Relaxed structures from a DFT study of these cases, among others:
- the reaction AlBr* + F* + HBr(g) → AlBr2* + HF(g) at a top Al atom (originally bonded to 2 O and 2 F) on amorphous Al2O3 with 7.2 F per nm²
- the reaction AlBr2* + F* → Al vacancy + AlFBr2(g) at a top Al atom (originally bonded to 2 O and 2 F) on amorphous Al2O3 with 7.2 F per nm²
- the reaction Al* + 3 F* → Al vacancy + AlF3(g) at a top Al atom (originally bonded to 2 O and 2 F) on amorphous Al2O3 with 7.2 F per nm²
- the reaction Al* + 3 F* + 2 HBr(g) → Al vacancy + AlFBr2(g) + 2 HF(g) at a top Al atom (originally bonded to 2 O and 2 F) on amorphous Al2O3 with 7.2 F per nm²
- gaseous AlFBr2
- the reaction AlBr* + F* + SiBr4(g) → AlBr2* + SiFBr3(g) at a top Al atom (originally bonded to 2 O and 2 F) on amorphous Al2O3 with 7.2 F per nm²
- the reaction Al* + 3 F* + 2 SiBr4(g) → Al vacancy + AlFBr2(g) + 2 SiFBr3(g) at a top Al atom (originally bonded to 2 O and 2 F) on amorphous Al2O3 with 7.2 F per nm²
- a top Al atom (originally bonded to 2 O and 2 F) carrying 1 Br (the surface has 1 F fewer) on amorphous Al2O3 with 7.2 F per nm²

They can include metastable forms and reference structures, such as a clean host or a free molecule. Learned potentials proposed many of the starting structures, and made any amorphous part.

A slab (Al36Br2F6H6O53), relaxed in r2SCAN+rVV10 with the first 52 atoms held:
103
Lattice="10.3634 0 0 -0.0736 10.699 0 0 0 30" pbc="T T F"
H 0.559 4.656 6
H 9.607 0.713 6.199
H 5.632 10.403 6.731
O 0.467 5.129 6.829
O 9.748 10.666 6.761
H 9.216 6.821 7.071
O 5.081 10.394 7.52
H 5.85 3.325 7.611
H 1.074 0.032 7.696
O 8.667 6.339 7.703
O 9.895 2.857 7.856
O 7.309 9.059 7.923
O 7.394 1.112 8.008
O 5.21 2.731 8.013
O 2.407 3.369 8.13
Al 9.449 4.684 8.081
Al 1.776 5.05 8.104
O 2.843 6.349 8.106
Al 8.641 10.293 8.097
O 1.708 0.529 8.281
Al 1.059 2.227 8.485
Al 5.694 1.061 8.626
O 7.882 4.029 8.639
O 9.609 8.793 8.656
Al 8.473 2.212 8.85
Al 5.698 9.097 8.78
Al 8.071 7.672 8.858
O 3.776 9.044 9.201
Al 3.864 3.176 9.336
O 0.419 4.942 9.326
O 9.387 0.712 9.424
Al 3.141 7.388 9.432
O 4.031 1.361 9.509
O 6.329 7.542 9.528
Al 2.936 10.63 9.5
O 5.972 10.427 9.972
Al 6.879 4.149 10.114
O 0.801 2.328 10.245
O 5.134 4.168 10.174
Al 10.305 8.272 10.16
O 1.593 7.613 10.329
O 9.011 7.104 10.36
O 7.605 2.534 10.503
O 2.728 4.054 10.619
Al 0.226 0.58 10.739
O 4.096 6.629 10.674
Al 0.954 4.024 10.781
O 1.936 10.629 10.955
O 7.274 5.504 11.122
Al 5.875 6.843 11.183
O 9.971 9.604 11.252
Al 4.009 4.947 11.604
Al 5.908 10.106 11.645
Al 8.889 5.884 11.682
O 10.032 4.478 11.907
Al 1.985 7.343 12.04
Al 8.078 1.849 12.079
O 9.796 1.3 12.228
O 6.326 8.454 12.214
O 2.364 5.745 12.42
O 6.955 0.561 12.551
O 5.285 5.877 12.578
O 4.433 10.574 12.557
O 0.324 7.501 12.714
Al 2.597 10.453 12.689
Al 10.044 9.185 12.939
O 2.789 8.566 13.055
O 2.348 1.56 13.18
O 8.015 3.174 13.218
O 3.727 3.96 13.18
O 8.701 5.887 13.497
Al 0.629 1.314 13.584
O 0.899 10.271 13.583
Al 9.597 4.112 13.765
Al 5.525 0.527 13.918
Al 7.024 8.586 13.931
O 8.752 8.608 13.889
Al 2.43 4.948 14.031
O 5.483 2.272 14.1
Al 3.651 2.451 14.081
Al 5.192 5.929 14.29
Al 10.15 6.785 14.316
O 0.667 5.191 14.376
O 10.302 2.545 14.583
Al 6.928 3.143 14.646
Al 2.853 7.929 14.734
O 3.504 6.275 14.792
O 6.498 7.122 14.759
O 6.459 10.063 14.833
F 3.942 0.749 14.896
O 6.215 4.718 15.055
Al 7.711 5.775 15.083
F 2.695 3.457 15.235
F 1.149 7.702 15.172
O 8.606 4.221 15.411
O 7.649 1.883 15.741
F 3.653 8.942 15.736
F 9.069 6.746 15.782
Al 9.259 2.667 16.051
Al 7.365 0.187 16.235
Br 9.527 10.335 16.526
F 9.913 2.769 17.547
Br 5.988 10.69 18.049

A slab (Al36Br2F6H6O53), relaxed in r2SCAN+rVV10 with the first 52 atoms held:
103
Lattice="10.3634 0 0 -0.0736 10.699 0 0 0 30" pbc="T T F"
H 0.559 4.656 6
H 9.607 0.713 6.199
H 5.632 10.403 6.731
O 0.467 5.129 6.829
O 9.748 10.666 6.761
H 9.216 6.821 7.071
O 5.081 10.394 7.52
H 5.85 3.325 7.611
H 1.074 0.032 7.696
O 8.667 6.339 7.703
O 9.895 2.857 7.856
O 7.309 9.059 7.923
O 7.394 1.112 8.008
O 5.21 2.731 8.013
O 2.407 3.369 8.13
Al 9.449 4.684 8.081
Al 1.776 5.05 8.104
O 2.843 6.349 8.106
Al 8.641 10.293 8.097
O 1.708 0.529 8.281
Al 1.059 2.227 8.485
Al 5.694 1.061 8.626
O 7.882 4.029 8.639
O 9.609 8.793 8.656
Al 8.473 2.212 8.85
Al 5.698 9.097 8.78
Al 8.071 7.672 8.858
O 3.776 9.044 9.201
Al 3.864 3.176 9.336
O 0.419 4.942 9.326
O 9.387 0.712 9.424
Al 3.141 7.388 9.432
O 4.031 1.361 9.509
O 6.329 7.542 9.528
Al 2.936 10.63 9.5
O 5.972 10.427 9.972
Al 6.879 4.149 10.114
O 0.801 2.328 10.245
O 5.134 4.168 10.174
Al 10.305 8.272 10.16
O 1.593 7.613 10.329
O 9.011 7.104 10.36
O 7.605 2.534 10.503
O 2.728 4.054 10.619
Al 0.226 0.58 10.739
O 4.096 6.629 10.674
Al 0.954 4.024 10.781
O 1.936 10.629 10.955
O 7.274 5.504 11.122
Al 5.875 6.843 11.183
O 9.971 9.604 11.252
Al 4.009 4.947 11.604
Al 5.938 10.036 11.625
Al 8.885 5.907 11.69
O 10.012 4.501 11.887
Al 1.939 7.306 12.029
Al 8.149 1.853 12.067
O 6.397 8.419 12.234
O 9.83 1.242 12.283
O 2.336 5.713 12.404
O 6.999 0.544 12.489
O 5.276 5.876 12.58
O 4.483 10.54 12.599
O 0.272 7.473 12.67
Al 2.617 10.382 12.702
Al 10.039 9.166 12.919
O 2.818 8.509 12.973
O 7.918 3.133 13.213
O 3.721 3.986 13.192
O 8.654 5.879 13.508
O 0.956 10.168 13.497
O 2.498 1.347 13.578
Al 9.602 4.189 13.739
Al 5.734 0.508 13.778
Al 0.609 1.187 13.817
Al 7.062 8.515 14
O 8.818 8.554 13.983
Al 3.628 2.569 14.147
Al 2.367 5.018 14.057
O 5.336 2.09 14.345
O 0.114 2.786 14.35
Al 5.176 5.901 14.295
Al 10.058 6.884 14.345
O 0.633 5.337 14.398
Al 6.957 3.074 14.734
Al 2.826 7.981 14.683
O 3.491 6.332 14.787
O 6.496 7.053 14.791
O 6.42 9.999 14.803
O 6.158 4.64 15.052
Al 7.691 5.67 15.118
F 1.124 7.806 15.146
F 10.126 0.712 15.345
F 2.704 3.582 15.289
O 8.559 4.087 15.383
F 3.581 9.205 15.483
O 7.712 1.703 15.649
Al 9.418 2.408 15.823
F 9.016 6.659 15.827
Al 7.029 0.19 16.337
F 10.002 2.573 17.349
Br 5.093 0.821 17.387
Br 8.34 9.547 17.491

A slab (Al36Br2F6H6O53), relaxed in r2SCAN+rVV10 with the first 52 atoms held:
103
Lattice="10.3634 0 0 -0.0736 10.699 0 0 0 30" pbc="T T F"
H 0.559 4.656 6
H 9.607 0.713 6.199
H 5.632 10.403 6.731
O 0.467 5.129 6.829
O 9.748 10.666 6.761
H 9.216 6.821 7.071
O 5.081 10.394 7.52
H 5.85 3.325 7.611
H 1.074 0.032 7.696
O 8.667 6.339 7.703
O 9.895 2.857 7.856
O 7.309 9.059 7.923
O 7.394 1.112 8.008
O 5.21 2.731 8.013
O 2.407 3.369 8.13
Al 9.449 4.684 8.081
Al 1.776 5.05 8.104
O 2.843 6.349 8.106
Al 8.641 10.293 8.097
O 1.708 0.529 8.281
Al 1.059 2.227 8.485
Al 5.694 1.061 8.626
O 7.882 4.029 8.639
O 9.609 8.793 8.656
Al 8.473 2.212 8.85
Al 5.698 9.097 8.78
Al 8.071 7.672 8.858
O 3.776 9.044 9.201
Al 3.864 3.176 9.336
O 0.419 4.942 9.326
O 9.387 0.712 9.424
Al 3.141 7.388 9.432
O 4.031 1.361 9.509
O 6.329 7.542 9.528
Al 2.936 10.63 9.5
O 5.972 10.427 9.972
Al 6.879 4.149 10.114
O 0.801 2.328 10.245
O 5.134 4.168 10.174
Al 10.305 8.272 10.16
O 1.593 7.613 10.329
O 9.011 7.104 10.36
O 7.605 2.534 10.503
O 2.728 4.054 10.619
Al 0.226 0.58 10.739
O 4.096 6.629 10.674
Al 0.954 4.024 10.781
O 1.936 10.629 10.955
O 7.274 5.504 11.122
Al 5.875 6.843 11.183
O 9.971 9.604 11.252
Al 4.009 4.947 11.604
Al 8.889 5.878 11.678
Al 5.944 10.17 11.73
O 10.038 4.473 11.916
Al 1.957 7.293 12.014
Al 8.13 1.819 12.05
O 9.867 1.348 12.209
O 6.306 8.432 12.226
O 7.226 0.431 12.448
O 2.389 5.715 12.442
O 5.29 5.86 12.557
Al 2.582 10.444 12.646
O 0.316 7.492 12.706
O 4.426 10.523 12.766
Al 10.038 9.191 12.937
O 2.759 8.546 12.959
O 2.37 1.587 13.092
O 7.99 3.121 13.241
O 3.827 3.975 13.261
Al 0.668 1.342 13.543
O 8.702 5.856 13.494
O 0.902 10.286 13.593
Al 9.604 4.118 13.775
Al 7.039 8.505 13.91
O 8.79 8.55 13.926
Al 3.612 2.43 14.092
Al 2.434 4.954 14.066
O 5.352 1.929 14.332
Al 5.214 5.792 14.26
Al 10.122 6.82 14.32
O 0.679 5.236 14.383
Al 5.002 0.126 14.5
O -0.016 2.546 14.57
Al 6.826 2.904 14.579
Al 2.927 7.921 14.603
O 6.508 7.012 14.748
O 3.552 6.281 14.805
O 6.453 9.954 14.839
O 6.251 4.556 14.989
F 3.458 0.78 15.128
Al 7.725 5.681 15.075
F 2.628 3.468 15.219
F 1.256 7.755 15.152
F 3.976 9.097 15.238
O 8.717 4.244 15.46
O 7.761 1.807 15.687
F 9.064 6.731 15.783
Al 9.296 2.687 16.022
Al 7.36 0.147 16.181
Br 9.236 9.948 16.905
F 9.964 2.529 17.508
Br 5.566 0.336 17.596
